Relaxed structures: P4/nmm PrOCl(001) on Fm-3m CaSe(100)

5 cells of PrOCl(001) on 5 of CaSe(100), with [1-20] along [01-3]; the film is strained by +2.9% and +2.9% in the plane and −3.2% along its normal. The learned potential PET-MAD placed the film on the substrate, for up to three pairs of terminations. DFT then relaxed up to 6 Å on each side of the interface, with the rest of the substrate held and the rest of the film rigid, and the same atoms of each slab alone.

The interface (35 Ca, 30 Cl, 30 O, 30 Pr and 35 Se atoms), relaxed in r2SCAN+rVV10:
160
Lattice="4.1864 8.3727 0 -8.3727 4.1864 0 0 0 53.76" pbc="T T F"
Se -2.093 2.092 7.258
Se -6.279 6.279 7.258
Se -2.093 6.279 7.258
Se 2.094 6.279 7.258
Se -2.093 10.465 7.258
Ca -8.372 4.185 7.37
Ca -4.186 4.185 7.37
Ca 0.001 4.185 7.37
Ca -4.186 8.372 7.37
Ca 0.001 8.372 7.37
Ca -2.093 2.093 10.223
Ca -6.279 6.279 10.223
Ca -2.093 6.279 10.223
Ca 2.094 6.279 10.223
Ca -2.093 10.466 10.223
Se -4.188 4.186 10.265
Se -0.002 4.186 10.265
Se -4.188 8.372 10.265
Se -0.002 8.372 10.265
Se 4.185 8.372 10.265
Ca 0 0 13.202
Se -2.093 2.093 13.202
Ca -4.186 4.186 13.202
Ca 0 4.186 13.202
Se -6.279 6.279 13.202
Se -2.093 6.28 13.202
Se 2.093 6.279 13.202
Ca -4.186 8.373 13.202
Ca 0 8.373 13.202
Se -2.093 10.466 13.202
Se 0 0 16.163
Ca -2.093 2.093 16.163
Se -4.186 4.186 16.163
Se 0 4.186 16.163
Ca -6.279 6.279 16.163
Ca -2.093 6.28 16.163
Ca 2.093 6.279 16.163
Se -4.186 8.373 16.163
Se 0 8.373 16.163
Ca -2.093 10.466 16.163
Ca 0 0 19.123
Se -2.093 2.093 19.123
Ca -4.186 4.186 19.123
Ca 0 4.186 19.123
Se -6.279 6.279 19.123
Se -2.093 6.28 19.123
Se 2.093 6.279 19.123
Ca -4.186 8.373 19.123
Ca 0 8.373 19.123
Se -2.093 10.466 19.123
Se -4.187 4.188 22.039
Ca -2.083 2.075 22.096
Se -8.361 4.194 22.08
Se -0.014 4.181 22.08
Ca -6.291 6.299 22.097
Ca -2.075 6.291 22.097
Ca 2.093 6.28 22.077
Se -4.18 8.361 22.08
Se -0.008 8.386 22.08
Ca -2.113 10.457 22.096
Ca -4.188 4.188 24.842
Ca -8.357 4.186 25.013
Ca -0.02 4.19 25.011
Se 2.092 6.28 24.968
Ca -4.19 8.357 25.012
Ca 0.001 8.392 25.011
Se -2.107 2.076 25.102
Se -6.269 6.299 25.104
Se -2.076 6.27 25.105
Se -2.113 10.48 25.101
Cl -0.95 3.97 28.005
Cl -7.462 4.414 27.999
Cl -3.976 7.453 28.002
Cl -0.234 9.315 28.003
Cl 2.073 6.289 28.328
Pr 1.656 3.414 29.443
Pr -4.202 4.196 29.442
Pr -0.8 6.711 29.442
Pr 2.497 9.167 29.442
Pr -3.42 10.056 29.443
O -2.951 2.538 30.525
O -5.862 2.945 30.523
O -2.545 5.449 30.524
O -5.455 5.855 30.522
O -0.016 2.103 30.575
O -2.11 8.383 30.575
O 0.392 5.034 30.661
O 3.76 7.546 30.66
O 0.82 7.974 30.661
O -5.04 8.792 30.66
Pr -1.275 3.767 31.718
Pr -7.131 4.626 31.718
Pr -3.774 7.125 31.718
Pr -0.446 9.642 31.718
Pr 2.076 6.29 31.77
Cl -1.691 0.848 33.039
Cl 1.658 3.359 33.039
Cl -4.203 4.197 33.039
Cl -0.854 6.708 33.039
Cl -3.366 10.057 33.039
Cl -1.272 3.78 34.755
Cl -7.133 4.618 34.755
Cl 2.077 6.292 34.755
Cl -3.784 7.13 34.755
Cl -0.435 9.641 34.755
Pr -1.693 0.85 36.054
Pr 1.656 3.362 36.054
Pr -4.205 4.199 36.054
Pr -0.856 6.711 36.054
Pr -3.367 10.06 36.054
O -0.02 2.106 37.189
O -2.95 2.524 37.192
O -5.88 2.943 37.189
O 0.399 5.036 37.192
O -2.531 5.455 37.189
O -5.461 5.873 37.192
O 3.749 7.547 37.192
O 0.818 7.967 37.189
O -2.112 8.385 37.192
O -5.043 8.804 37.189
Pr -1.273 3.782 38.326
Pr -7.134 4.619 38.326
Pr 2.076 6.294 38.326
Pr -3.785 7.131 38.326
Pr -0.436 9.643 38.326
Cl -1.691 0.848 39.627
Cl 1.658 3.359 39.627
Cl -4.203 4.197 39.627
Cl -0.854 6.708 39.627
Cl -3.366 10.057 39.627
Cl -1.272 3.78 41.343
Cl -7.133 4.618 41.343
Cl 2.077 6.292 41.343
Cl -3.784 7.13 41.343
Cl -0.435 9.641 41.343
Pr -1.695 0.852 42.694
Pr 1.654 3.363 42.694
Pr -4.207 4.201 42.694
Pr -0.858 6.712 42.694
Pr -3.37 10.062 42.694
O -0.018 2.107 43.854
O -2.946 2.524 43.855
O -5.879 2.944 43.854
O 0.403 5.035 43.855
O -2.53 5.456 43.854
O -5.458 5.873 43.855
O 3.752 7.547 43.855
O 0.819 7.967 43.854
O -2.109 8.385 43.855
O -5.042 8.805 43.854
Pr -1.274 3.78 45.024
Pr -7.135 4.617 45.024
Pr 2.075 6.292 45.024
Pr -3.786 7.129 45.024
Pr -0.437 9.641 45.024
Cl 1.655 3.358 46.412
Cl -4.206 4.195 46.412
Cl -0.857 6.707 46.412
Cl 2.492 9.219 46.412
Cl -3.369 10.056 46.412

The strained slab of P4/nmm PrOCl(001) alone (30 Cl, 30 O and 30 Pr atoms), relaxed in r2SCAN+rVV10:
90
Lattice="4.1864 8.3727 0 -8.3727 4.1864 0 0 0 32" pbc="T T F"
Cl -1.277 3.776 6.873
Cl -7.137 4.612 6.873
Cl 2.073 6.283 6.873
Cl -3.786 7.125 6.873
Cl -0.437 9.636 6.873
Pr -1.693 0.851 8.257
Pr 1.656 3.363 8.257
Pr -4.205 4.199 8.257
Pr -0.856 6.711 8.257
Pr -3.368 10.06 8.257
O -0.019 2.105 9.4
O -2.949 2.524 9.4
O -5.88 2.942 9.4
O 0.4 5.035 9.4
O -2.53 5.454 9.4
O -5.461 5.873 9.399
O 3.749 7.547 9.399
O 0.819 7.966 9.4
O -2.112 8.384 9.4
O -5.042 8.803 9.4
Pr -1.275 3.78 10.54
Pr -7.135 4.617 10.539
Pr 2.075 6.292 10.54
Pr -3.787 7.129 10.54
Pr -0.437 9.64 10.54
Cl -1.694 0.848 11.849
Cl 1.655 3.36 11.849
Cl -4.206 4.197 11.849
Cl -0.857 6.709 11.849
Cl -3.368 10.058 11.849
Cl -1.275 3.781 13.565
Cl -7.136 4.619 13.565
Cl 2.074 6.293 13.565
Cl -3.787 7.13 13.565
Cl -0.438 9.642 13.565
Pr -1.696 0.851 14.864
Pr 1.654 3.363 14.864
Pr -4.207 4.2 14.864
Pr -0.858 6.712 14.864
Pr -3.37 10.061 14.864
O -0.022 2.107 15.999
O -2.952 2.525 16.002
O -5.883 2.944 15.999
O 0.397 5.036 16.002
O -2.534 5.456 15.999
O -5.464 5.874 16.002
O 3.746 7.548 16.002
O 0.815 7.968 15.999
O -2.115 8.385 16.002
O -5.046 8.805 15.999
Pr -1.276 3.783 17.136
Pr -7.137 4.62 17.136
Pr 2.073 6.294 17.136
Pr -3.788 7.132 17.136
Pr -0.439 9.643 17.136
Cl -1.694 0.848 18.437
Cl 1.655 3.36 18.437
Cl -4.206 4.197 18.437
Cl -0.857 6.709 18.437
Cl -3.368 10.058 18.437
Cl -1.275 3.781 20.153
Cl -7.136 4.619 20.153
Cl 2.074 6.293 20.153
Cl -3.787 7.13 20.153
Cl -0.438 9.642 20.153
Pr -1.698 0.852 21.505
Pr 1.651 3.364 21.505
Pr -4.21 4.201 21.505
Pr -0.861 6.713 21.505
Pr -3.373 10.062 21.505
O -0.021 2.107 22.664
O -2.949 2.524 22.666
O -5.881 2.945 22.664
O 0.4 5.036 22.666
O -2.532 5.456 22.664
O -5.461 5.873 22.666
O 3.749 7.548 22.666
O 0.817 7.968 22.664
O -2.112 8.385 22.666
O -5.044 8.805 22.664
Pr -1.277 3.781 23.834
Pr -7.138 4.618 23.834
Pr 2.072 6.293 23.834
Pr -3.788 7.13 23.834
Pr -0.439 9.642 23.834
Cl 1.652 3.358 25.222
Cl -4.209 4.196 25.222
Cl -0.86 6.707 25.222
Cl 2.489 9.219 25.222
Cl -3.372 10.056 25.222
